Relaxed crystal structures

Mn2Ni4InSn (R-3m), relaxed in PBE:
{"group": "R-3m", "cell": {"a": 4.283, "c": 21.004}, "sites": [["In", "3a", 0, 0, 0], ["Sn", "3b", 0, 0, 0.5], ["Mn", "6c", 0, 0, 0.2512], ["Ni", "6c", 0, 0, 0.126], ["Ni", "6c", 0, 0, 0.3763]]}

Mn2Ni4SnGe (R-3m), relaxed in r2SCAN:
{"group": "R-3m", "cell": {"a": 4.165, "c": 20.499}, "sites": [["Ge", "3a", 0, 0, 0], ["Sn", "3b", 0, 0, 0.5], ["Mn", "6c", 0, 0, 0.2501], ["Ni", "6c", 0, 0, 0.1167], ["Ni", "6c", 0, 0, 0.3708]]}

Mn2Ni4SnSb (R-3m), relaxed in r2SCAN:
{"group": "R-3m", "cell": {"a": 4.259, "c": 20.876}, "sites": [["Sb", "3a", 0, 0, 0], ["Sn", "3b", 0, 0, 0.5], ["Mn", "6c", 0, 0, 0.2483], ["Ni", "6c", 0, 0, 0.1236], ["Ni", "6c", 0, 0, 0.3739]]}

Mn2Ni4GaSi (R-3m), relaxed in r2SCAN:
{"group": "R-3m", "cell": {"a": 4.041, "c": 19.785}, "sites": [["Ga", "3a", 0, 0, 0], ["Si", "3b", 0, 0, 0.5], ["Mn", "6c", 0, 0, 0.2512], ["Ni", "6c", 0, 0, 0.1282], ["Ni", "6c", 0, 0, 0.3791]]}

Mn2Ni3Pt3 (R-3m), relaxed in PBE:
{"group": "R-3m", "cell": {"a": 5.38, "c": 12.901}, "sites": [["Mn", "3a", 0, 0, 0], ["Mn", "3b", 0, 0, 0.5], ["Pt", "9e", 0.5, 0, 0], ["Ni", "9d", 0.5, 0, 0.5]]}

MnNi3 (R-3m), relaxed in r2SCAN:
{"group": "R-3m", "cell": {"a": 5.029, "c": 18.413}, "sites": [["Mn", "3a", 0, 0, 0], ["Mn", "6c", 0, 0, 0.2207], ["Ni", "9e", 0.5, 0, 0], ["Ni", "18h", 0.4957, 0.5043, 0.2227]]}

Mn2Ni3Pt3 (R-3m), relaxed in r2SCAN:
{"group": "R-3m", "cell": {"a": 5.358, "c": 12.853}, "sites": [["Mn", "3a", 0, 0, 0], ["Mn", "3b", 0, 0, 0.5], ["Pt", "9e", 0.5, 0, 0], ["Ni", "9d", 0.5, 0, 0.5]]}

Mn2Ni4GaGe (P4/mmm), relaxed in r2SCAN:
{"group": "P4/mmm", "cell": {"a": 4.169, "c": 5.524}, "sites": [["Mn", "1a", 0, 0, 0], ["Mn", "1d", 0.5, 0.5, 0.5], ["Ni", "4i", 0, 0.5, 0.2478], ["Ga", "1b", 0, 0, 0.5], ["Ge", "1c", 0.5, 0.5, 0]]}

Mn2Ni4InSn (P4/mmm), relaxed in r2SCAN:
{"group": "P4/mmm", "cell": {"a": 4.241, "c": 6.059}, "sites": [["In", "1a", 0, 0, 0], ["Sn", "1d", 0.5, 0.5, 0.5], ["Mn", "1c", 0.5, 0.5, 0], ["Mn", "1b", 0, 0, 0.5], ["Ni", "4i", 0, 0.5, 0.2538]]}

Mn2Ni4InSn (I41/amd), relaxed in r2SCAN:
{"group": "I4_1/amd", "origin": 1, "cell": {"a": 6.021, "c": 12.042}, "sites": [["In", "4a", 0, 0, 0], ["Sn", "4b", 0, 0, 0.5], ["Mn", "8e", 0, 0, 0.2477], ["Ni", "16f", 0.255, 0.25, 0.125]]}
